Relaxed structures: W(110) on Hf-ended SrHfO3(101) (orthorhombic perovskite structure)

The metal film is strained to fit the substrate, and the learned potential PET-MAD placed it. DFT then relaxed the substrate's upper half and the film's two nearest planes, with the rest of the film rigid.

The substrate's slab alone (12 Hf, 36 O and 12 Sr atoms), relaxed in r2SCAN+rVV10:
60
Lattice="0 -8.1393 0 8.1563 0 0 0 0 30.376" pbc="T T F"
O 6.045 -7.808 5.519
O 6.045 -4.402 5.519
O 2.281 -3.724 5.5
O 2.281 -0.348 5.5
Sr 0.369 -2.035 5.574
Sr 4.061 -2.036 5.59
Sr 4.154 -6.105 5.717
Sr 7.92 -6.105 5.688
O 1.788 -6.105 7.154
O 0.062 -3.698 7.348
O 0.062 -0.373 7.348
O 5.749 -2.035 7.35
Hf 2.1 -8.119 7.498
Hf 2.1 -4.091 7.498
Hf 6.171 -4.058 7.513
Hf 6.171 -0.013 7.513
O 4.136 -7.763 7.739
O 4.136 -4.447 7.739
O 6.572 -6.105 7.791
O 2.399 -2.035 7.832
Sr 0.141 -2.035 9.475
Sr 4.247 -2.035 9.549
O 1.866 -7.838 9.585
O 1.866 -4.372 9.586
O 6.409 -3.755 9.592
O 6.409 -0.316 9.592
Sr 4.013 -6.105 9.701
Sr 8.139 -6.105 9.743
O 5.947 -6.105 11.274
O 4.131 -3.781 11.392
O 1.767 -2.036 11.372
O 4.132 -0.289 11.39
Hf 2.083 -4.066 11.612
Hf 6.181 -4.066 11.607
Hf 2.083 -0.005 11.612
Hf 6.181 -0.005 11.605
O 0.053 -7.829 11.864
O 2.433 -6.105 11.891
O 0.054 -4.38 11.866
O 6.39 -2.035 12.005
O 5.917 -7.843 13.663
O 5.917 -4.367 13.661
O 2.306 -3.741 13.675
Sr 4.244 -2.036 13.657
O 2.304 -0.332 13.671
Sr 0.099 -2.035 13.752
Sr 0.01 -6.105 13.851
Sr 4.049 -6.106 13.88
O 0.046 -3.995 15.396
O 6.111 -2.037 15.414
O 0.046 -0.074 15.397
O 1.997 -6.106 15.451
Hf 6.139 -8.11 15.589
Hf 6.141 -4.105 15.592
Hf 2.103 -4.012 15.609
Hf 2.105 -0.062 15.612
O 4.122 -8.03 15.799
O 4.126 -4.179 15.8
O 6.341 -6.107 15.899
O 2.084 -2.035 16.032

The substrate's slab alone (12 Hf, 36 O and 12 Sr atoms), relaxed in r2SCAN+rVV10:
60
Lattice="0 -8.1393 0 8.1563 0 0 0 0 30.376" pbc="T T F"
O 6.045 -7.808 5.519
O 6.045 -4.402 5.519
O 2.281 -3.724 5.5
O 2.281 -0.348 5.5
Sr 0.369 -2.035 5.574
Sr 4.061 -2.036 5.59
Sr 4.154 -6.105 5.717
Sr 7.92 -6.105 5.688
O 1.788 -6.105 7.154
O 0.062 -3.698 7.348
O 0.062 -0.373 7.348
O 5.749 -2.035 7.35
Hf 2.1 -8.119 7.498
Hf 2.1 -4.091 7.498
Hf 6.171 -4.058 7.513
Hf 6.171 -0.013 7.513
O 4.136 -7.763 7.739
O 4.136 -4.447 7.739
O 6.572 -6.105 7.791
O 2.399 -2.035 7.832
Sr 0.141 -2.035 9.475
Sr 4.247 -2.035 9.549
O 1.866 -7.838 9.585
O 1.866 -4.372 9.586
O 6.409 -3.755 9.592
O 6.409 -0.316 9.592
Sr 4.013 -6.105 9.701
Sr 8.139 -6.105 9.743
O 5.948 -6.104 11.267
O 4.13 -3.784 11.392
O 1.767 -2.034 11.365
O 4.131 -0.284 11.391
Hf 2.083 -4.062 11.611
Hf 6.18 -4.064 11.605
Hf 2.083 -0.007 11.611
Hf 6.18 -0.004 11.605
O 0.053 -7.83 11.862
O 2.426 -6.104 11.901
O 0.053 -4.377 11.862
O 6.386 -2.034 12.009
O 5.926 -7.823 13.66
O 5.925 -4.379 13.66
O 2.293 -3.724 13.673
Sr 4.247 -2.034 13.676
O 2.293 -0.345 13.673
Sr 0.015 -6.103 13.838
Sr 0.102 -2.034 13.752
Sr 4.054 -6.103 13.876
O 2.031 -6.103 15.449
O 0.045 -4.026 15.395
O 6.15 -2.033 15.4
O 0.045 -0.04 15.395
Hf 6.146 -8.102 15.587
Hf 6.145 -4.102 15.588
Hf 2.103 -4.004 15.608
Hf 2.103 -0.063 15.608
O 4.123 -8.089 15.781
O 4.123 -4.116 15.782
O 6.286 -6.102 15.916
O 2.033 -2.033 16.039

The strained film alone (36 W atoms), relaxed in r2SCAN+rVV10:
36
Lattice="0 -8.1393 0 8.1563 0 0 0 0 30.376" pbc="T T F"
W 1.183 -5.621 18.272
W 3.902 -5.621 18.272
W 6.62 -5.621 18.272
W 0.277 -2.908 18.272
W 2.995 -2.908 18.272
W 5.714 -2.908 18.272
W 2.089 -0.195 18.272
W 4.808 -0.195 18.272
W 7.527 -0.195 18.272
W 0.276 -6.977 20.383
W 2.995 -6.977 20.383
W 5.714 -6.977 20.383
W 2.089 -4.264 20.383
W 4.807 -4.264 20.383
W 7.526 -4.264 20.383
W 1.182 -1.551 20.383
W 3.901 -1.551 20.383
W 6.62 -1.551 20.383
W 1.18 -5.622 22.587
W 3.899 -5.622 22.587
W 6.618 -5.622 22.587
W 0.274 -2.909 22.587
W 2.993 -2.909 22.587
W 5.712 -2.909 22.587
W 2.087 -0.196 22.587
W 4.805 -0.196 22.587
W 7.524 -0.196 22.587
W 0.274 -6.979 24.822
W 2.993 -6.979 24.822
W 5.712 -6.979 24.822
W 2.087 -4.266 24.822
W 4.805 -4.266 24.822
W 7.524 -4.266 24.822
W 1.18 -1.552 24.822
W 3.899 -1.552 24.822
W 6.618 -1.552 24.822
